Relaxed point defects in B2ZnO4 (R-3)

Each is one defect in a periodic cell, named by the atoms that it adds and removes. Nearby atoms may have rearranged, and its site needn't be the most stable one. Unless it was free, the lattice is the bulk crystal's, which may come from another functional.

Co in place of one Zn atom (B24CoO48Zn11, charge +1, atomic moments summing to 3.8 μB), loosely relaxed in r2SCAN:
84
Lattice="0 -7.0945 -5.4089 6.144 -3.5472 5.4089 -6.144 -3.5472 5.4089" pbc="T T T"
B -1.186 -9.219 -2.005
B 2.434 -7.075 -2.012
B -1.272 -4.983 -2.03
O -2.061 -6.177 -1.769
O 0.248 -9.373 -1.749
O 1.791 -5.773 -1.746
O -1.791 -8.406 -0.955
O 2.067 -8.018 -0.968
O -0.274 -4.867 -0.9
B 1.248 -9.205 -0.697
B -2.431 -7.118 -0.729
B 1.227 -4.982 -0.68
O -4.081 -9.503 0.329
O 4.155 -9.437 0.34
O -0.035 -2.399 0.345
O 0.557 -9.088 0.643
O -1.976 -6.513 0.64
O 1.465 -5.631 0.645
B -3.63 -10.9 0.7
O -2.157 -10.935 0.668
B 5.123 -8.327 0.704
O 4.402 -7.046 0.668
Co -1.104 -4.819 0.749
O -2.217 -3.349 0.68
B -1.447 -2.032 0.699
Zn -1.388 -9.181 0.763
Zn 2.499 -7.299 0.754
Zn 3.644 -10.48 1.923
Zn -4.739 -8.576 1.934
Zn 1.115 -2.224 1.948
O 1.742 -10.688 2.033
B 1.03 -9.398 2
O -3.981 -6.804 2.009
B -2.517 -6.83 2.006
B 1.501 -5.05 1.987
O 2.229 -3.786 2.032
O -4.146 -11.154 2.052
O 5.6 -8.617 2.077
O -1.446 -1.48 2.051
O -0.009 -4.764 2.303
O 2.012 -8.299 2.376
O -2.047 -8.215 2.352
O -0.044 -9.443 3.034
O -2.036 -5.864 3.03
O 2.022 -5.948 3.041
O -5.594 -5.558 3.35
O 4.149 -3.027 3.35
O 1.457 -12.71 3.353
O -2.25 -10.388 3.37
B -1.478 -9.133 3.401
O 3.975 -7.369 3.394
B 2.491 -7.345 3.408
Zn 4.753 -5.6 3.445
B -1.067 -4.785 3.418
O -1.754 -3.492 3.377
Zn -1.089 -11.932 3.469
Zn -3.67 -3.715 3.477
Zn 1.083 -9.352 4.643
Zn -2.488 -6.921 4.646
B 1.487 -12.141 4.707
O 2.262 -10.875 4.737
O -4.405 -7.154 4.721
B -5.109 -5.857 4.702
O -0.552 -5.103 4.744
Zn 1.391 -5.009 4.655
O 2.179 -3.264 4.744
B 3.65 -3.286 4.706
O -1.454 -8.56 4.754
O 1.994 -7.618 4.767
O 0.055 -11.823 5.079
O -4.139 -4.763 5.074
O 4.116 -4.702 5.076
B -1.204 -9.214 6.097
B 2.399 -7.086 6.105
B -1.241 -4.999 6.105
O 0.235 -9.329 6.364
O -2.072 -6.179 6.365
O 1.851 -5.761 6.369
O -1.836 -8.422 7.144
O -0.235 -4.865 7.147
O 2.053 -8.003 7.159
B 1.233 -9.198 7.411
B -2.439 -7.114 7.416
B 1.202 -4.969 7.422

Co in place of one Zn atom (B24CoO48Zn11, charge +3, atomic moments summing to 3.9 μB), loosely relaxed in r2SCAN:
84
Lattice="0 -7.0945 -5.4089 6.144 -3.5472 5.4089 -6.144 -3.5472 5.4089" pbc="T T T"
B -1.287 -4.966 -2.054
B -1.185 -9.208 -2.005
B 2.434 -7.074 -2.02
O -2.069 -6.162 -1.784
O 0.248 -9.371 -1.746
O 1.799 -5.767 -1.747
O -1.775 -8.378 -0.952
O 2.071 -8.018 -0.973
O -0.275 -4.864 -0.917
B -2.437 -7.111 -0.758
B 1.252 -9.207 -0.695
B 1.237 -4.979 -0.688
O -4.073 -9.491 0.324
O 4.156 -9.446 0.333
O -0.028 -2.411 0.35
O 0.563 -9.088 0.642
O -1.999 -6.466 0.645
O 1.42 -5.633 0.646
B -3.638 -10.89 0.699
O -2.156 -10.93 0.682
B 5.121 -8.34 0.691
O 4.394 -7.049 0.668
Co -1.054 -4.842 0.733
O -2.2 -3.384 0.69
B -1.431 -2.037 0.701
Zn -1.382 -9.18 0.752
Zn 2.489 -7.295 0.754
Zn 3.655 -10.484 1.912
Zn -4.744 -8.575 1.931
O 1.743 -10.692 2.012
B 1.033 -9.386 2.001
O -3.973 -6.806 2.004
B -2.513 -6.82 2.044
B 1.498 -5.053 1.997
O 2.223 -3.794 2.024
Zn 1.122 -2.218 1.952
O -4.149 -11.144 2.053
O 5.594 -8.607 2.068
O -1.451 -1.49 2.053
O -2.028 -8.199 2.34
O -0.024 -4.754 2.311
O 2.014 -8.303 2.374
O -0.041 -9.449 3.029
O 2.008 -5.952 3.04
O -2.045 -5.858 3.057
O 1.461 -12.701 3.35
O -2.244 -10.385 3.362
B -1.465 -9.127 3.388
O 3.969 -7.357 3.39
B 2.484 -7.346 3.407
O -5.589 -5.563 3.358
Zn 4.763 -5.592 3.443
B -1.081 -4.78 3.434
O -1.76 -3.481 3.405
O 4.149 -3.046 3.352
Zn -1.104 -11.945 3.47
Zn -3.679 -3.712 3.474
Zn 1.076 -9.348 4.646
B 1.48 -12.14 4.709
O 2.266 -10.869 4.717
O -1.445 -8.571 4.749
O -4.394 -7.159 4.715
Zn -2.476 -6.928 4.668
B -5.101 -5.854 4.71
Zn 1.383 -5.023 4.66
O 2.178 -3.273 4.744
B 3.653 -3.3 4.709
O 1.993 -7.618 4.769
O -0.558 -5.094 4.757
O 0.052 -11.82 5.072
O -4.138 -4.758 5.078
O 4.114 -4.719 5.083
B -1.2 -9.217 6.1
B 2.396 -7.1 6.104
B -1.243 -5 6.112
O 0.235 -9.347 6.372
O -2.076 -6.175 6.378
O 1.865 -5.768 6.37
O -1.845 -8.432 7.138
O 2.043 -8.005 7.162
O -0.234 -4.869 7.155
B 1.229 -9.197 7.423
B -2.442 -7.123 7.419
B 1.204 -4.982 7.418

Co in place of one Zn atom (B24CoO48Zn11, charge -1, atomic moments summing to 1.9 μB), relaxed in r2SCAN:
84
Lattice="0 -7.0945 -5.4089 6.144 -3.5472 5.4089 -6.144 -3.5472 5.4089" pbc="T T T"
B -1.209 -9.225 -2.031
B 2.426 -7.066 -2.004
B -1.24 -5.011 -1.975
O 0.233 -9.293 -1.752
O -2.061 -6.208 -1.746
O 1.817 -5.764 -1.738
O -1.877 -8.473 -0.994
O -0.24 -4.825 -0.99
O 2.058 -8.002 -0.949
B 1.229 -9.184 -0.7
B -2.449 -7.149 -0.699
B 1.154 -4.962 -0.684
O -4.11 -9.5 0.346
O 4.11 -9.423 0.326
O -0.035 -2.287 0.319
O 0.532 -9.095 0.644
O -1.985 -6.701 0.62
O -2.251 -3.277 0.636
B -3.636 -10.896 0.707
O -2.162 -10.916 0.687
B 5.107 -8.345 0.705
O 4.405 -7.043 0.681
O 1.442 -5.622 0.661
B -1.494 -2.056 0.686
Zn -1.417 -9.135 0.754
Zn 2.494 -7.25 0.766
Co -1.108 -4.915 0.828
Zn 3.655 -10.465 1.931
Zn 1.08 -2.273 1.936
O 1.741 -10.688 2.023
B 1.024 -9.4 1.998
O 5.593 -8.671 2.041
Zn -4.756 -8.543 1.962
O -3.968 -6.787 2.026
B -2.487 -6.845 1.967
B 1.488 -5.039 2.016
O 2.272 -3.782 2.011
O -1.461 -1.474 2.042
O -4.145 -11.176 2.06
O -2.072 -8.257 2.394
O 1.998 -8.304 2.36
O 0.144 -4.677 2.487
O -0.045 -9.448 3.044
O 2.102 -5.961 3.033
O -1.952 -5.91 3.01
O 1.448 -12.725 3.347
O -5.592 -5.531 3.343
O 4.142 -3.005 3.343
O -2.248 -10.408 3.398
B -1.487 -9.146 3.417
B 2.52 -7.357 3.402
O 3.983 -7.403 3.361
B -0.991 -4.786 3.39
O -1.727 -3.51 3.367
Zn -1.097 -11.937 3.468
Zn 4.747 -5.65 3.478
Zn -3.627 -3.713 3.454
Zn 1.106 -9.332 4.64
Zn -2.496 -6.91 4.627
Zn 1.392 -5.024 4.623
B 1.465 -12.148 4.704
O 2.218 -10.888 4.719
O -4.407 -7.134 4.742
B -5.113 -5.839 4.703
O 2.146 -3.252 4.715
B 3.625 -3.283 4.692
O -1.451 -8.563 4.77
O 1.994 -7.614 4.75
O -0.557 -5.097 4.781
O 0.027 -11.851 5.067
O -4.11 -4.748 5.061
O 4.084 -4.665 5.053
B -1.186 -9.216 6.109
B 2.47 -7.057 6.088
B -1.242 -4.988 6.102
O 0.254 -9.347 6.363
O -2.055 -6.181 6.358
O 1.807 -5.755 6.356
O 2.059 -7.987 7.149
O -1.789 -8.416 7.165
O -0.247 -4.843 7.16
B 1.255 -9.178 7.413
B -2.423 -7.114 7.411
B 1.193 -4.972 7.409

Co in place of one Zn atom (B24CoO48Zn11, atomic moments summing to 2.9 μB), loosely relaxed in r2SCAN:
84
Lattice="0 -7.0945 -5.4089 6.144 -3.5472 5.4089 -6.144 -3.5472 5.4089" pbc="T T T"
B -1.195 -9.218 -2.013
B 2.438 -7.072 -2.012
B -1.235 -4.999 -2.014
O 0.244 -9.339 -1.751
O -2.06 -6.184 -1.752
O 1.822 -5.767 -1.752
O -1.819 -8.428 -0.96
O 2.067 -8.009 -0.961
O -0.231 -4.858 -0.968
B 1.241 -9.193 -0.698
B -2.435 -7.122 -0.704
B 1.204 -4.975 -0.696
O -4.089 -9.505 0.334
O 4.133 -9.427 0.334
O -0.049 -2.368 0.334
O 0.549 -9.087 0.646
O -1.997 -6.581 0.642
O 1.464 -5.626 0.645
B -3.637 -10.903 0.701
O -2.162 -10.93 0.671
B 5.116 -8.332 0.699
O 4.4 -7.044 0.673
O -2.265 -3.287 0.675
B -1.484 -2.036 0.7
Zn -1.397 -9.168 0.765
Zn 2.494 -7.274 0.764
Co -1.113 -4.828 0.756
Zn 3.651 -10.464 1.933
Zn -4.74 -8.569 1.936
Zn 1.095 -2.249 1.934
O 1.741 -10.686 2.029
B 1.031 -9.394 2.001
O -3.984 -6.803 2.022
B -2.509 -6.836 1.996
B 1.483 -5.053 1.998
O 2.246 -3.789 2.027
O -4.143 -11.169 2.055
O 5.602 -8.646 2.051
O -1.449 -1.466 2.054
O 2.016 -8.303 2.369
O -2.053 -8.233 2.368
O 0.051 -4.75 2.373
O -0.042 -9.444 3.039
O 2.06 -5.956 3.04
O -2.012 -5.879 3.027
O 1.453 -12.716 3.348
O 4.145 -3.02 3.349
O -2.241 -10.403 3.376
B -1.48 -9.14 3.406
B 2.512 -7.353 3.409
O 3.987 -7.387 3.381
O -5.599 -5.548 3.352
B -1.025 -4.793 3.403
O -1.738 -3.5 3.373
Zn -1.092 -11.94 3.471
Zn 4.744 -5.619 3.467
Zn -3.651 -3.722 3.472
Zn 1.094 -9.343 4.64
Zn -2.487 -6.916 4.636
Zn 1.398 -5.02 4.638
B 1.482 -12.146 4.704
O 2.243 -10.883 4.732
O -4.394 -7.145 4.731
B -5.115 -5.861 4.705
O 2.162 -3.257 4.734
B 3.636 -3.282 4.703
O -1.452 -8.564 4.76
O 1.993 -7.618 4.761
O -0.544 -5.102 4.761
O 0.044 -11.837 5.07
O -4.139 -4.76 5.072
O 4.098 -4.679 5.067
B -1.197 -9.215 6.104
B 2.418 -7.065 6.104
B -1.24 -4.994 6.102
O 0.242 -9.337 6.363
O -2.063 -6.18 6.362
O 1.812 -5.756 6.36
O -1.818 -8.422 7.155
O 2.05 -7.999 7.157
O -0.244 -4.848 7.156
B 1.237 -9.193 7.417
B -2.435 -7.116 7.414
B 1.195 -4.967 7.416

Co in place of one Zn atom (B24CoO48Zn11, charge +2, atomic moments summing to 4.8 μB), loosely relaxed in r2SCAN:
84
Lattice="0 -7.0945 -5.4089 6.144 -3.5472 5.4089 -6.144 -3.5472 5.4089" pbc="T T T"
B -1.182 -9.214 -2.005
B 2.437 -7.073 -2.014
B -1.284 -4.972 -2.047
O -2.069 -6.17 -1.786
O 0.249 -9.374 -1.749
O 1.796 -5.768 -1.748
O -1.776 -8.387 -0.952
O 2.072 -8.017 -0.97
O -0.274 -4.866 -0.913
B -2.434 -7.115 -0.753
B 1.255 -9.206 -0.701
B 1.236 -4.978 -0.687
O -4.077 -9.494 0.328
O 4.156 -9.442 0.333
O -0.03 -2.408 0.35
O 0.566 -9.09 0.642
O -1.991 -6.483 0.642
O 1.439 -5.631 0.646
B -3.632 -10.894 0.695
O -2.157 -10.93 0.672
B 5.119 -8.329 0.692
O 4.396 -7.048 0.661
Co -1.065 -4.836 0.736
O -2.206 -3.374 0.688
B -1.436 -2.036 0.696
Zn -1.382 -9.185 0.757
Zn 2.493 -7.294 0.757
Zn 3.647 -10.488 1.909
Zn -4.746 -8.571 1.932
Zn 1.123 -2.221 1.948
O 1.74 -10.692 2.031
B 1.033 -9.396 2.004
O -3.978 -6.806 2.007
B -2.518 -6.823 2.034
B 1.501 -5.053 1.996
O 2.227 -3.795 2.03
O -1.447 -1.488 2.05
O -4.143 -11.144 2.052
O 5.591 -8.61 2.071
O -2.033 -8.202 2.343
O -0.02 -4.756 2.309
O 2.015 -8.302 2.375
O -0.043 -9.447 3.032
O -2.046 -5.859 3.049
O 2.012 -5.95 3.043
O 1.458 -12.708 3.355
O -2.248 -10.383 3.365
B -1.47 -9.128 3.398
O 3.97 -7.364 3.393
B 2.485 -7.347 3.41
O -5.594 -5.562 3.356
Zn 4.757 -5.594 3.442
B -1.078 -4.781 3.43
O -1.756 -3.484 3.396
O 4.153 -3.038 3.352
Zn -1.095 -11.939 3.469
Zn -3.674 -3.716 3.474
Zn 1.075 -9.35 4.649
B 1.482 -12.145 4.706
O 2.269 -10.871 4.719
O -1.448 -8.562 4.75
O -4.396 -7.159 4.718
Zn -2.479 -6.923 4.664
B -5.104 -5.858 4.706
Zn 1.387 -5.015 4.663
O 2.178 -3.267 4.74
B 3.651 -3.291 4.704
O 1.992 -7.619 4.769
O -0.555 -5.096 4.75
O 0.055 -11.815 5.075
O -4.142 -4.762 5.076
O 4.113 -4.715 5.079
B -1.207 -9.215 6.096
B 2.393 -7.099 6.107
B -1.24 -4.996 6.111
O 0.229 -9.339 6.37
O -2.073 -6.173 6.375
O 1.862 -5.768 6.371
O -1.847 -8.428 7.14
O 2.04 -8.007 7.163
O -0.232 -4.865 7.151
B 1.222 -9.199 7.418
B -2.436 -7.116 7.419
B 1.204 -4.979 7.425
